Relaxed crystal structures

Rb3Ga4Al5 (I-4m2), relaxed in r2SCAN:
{"group": "I-4m2", "cell": {"a": 6.388, "c": 15.362}, "sites": [["Rb", "2a", 0, 0, 0], ["Rb", "4f", 0, 0.5, 0.1298], ["Al", "2b", 0, 0, 0.5], ["Ga", "8i", 0.2081, 0, 0.2199], ["Al", "8i", 0.3013, 0, 0.384]]}

Cs3In4Ga5 (I-4m2), relaxed in r2SCAN:
{"group": "I-4m2", "cell": {"a": 6.755, "c": 15.768}, "sites": [["Cs", "2a", 0, 0, 0], ["Cs", "4f", 0, 0.5, 0.1259], ["Ga", "2b", 0, 0, 0.5], ["In", "8i", 0.2099, 0, 0.2225], ["Ga", "8i", 0.3145, 0, 0.4001]]}

Cs3In5Ga4 (I-4m2), relaxed in r2SCAN:
{"group": "I-4m2", "cell": {"a": 6.844, "c": 16.018}, "sites": [["Cs", "2a", 0, 0, 0], ["Cs", "4f", 0, 0.5, 0.1256], ["In", "2b", 0, 0, 0.5], ["In", "8i", 0.2089, 0, 0.223], ["Ga", "8i", 0.3198, 0, 0.3946]]}
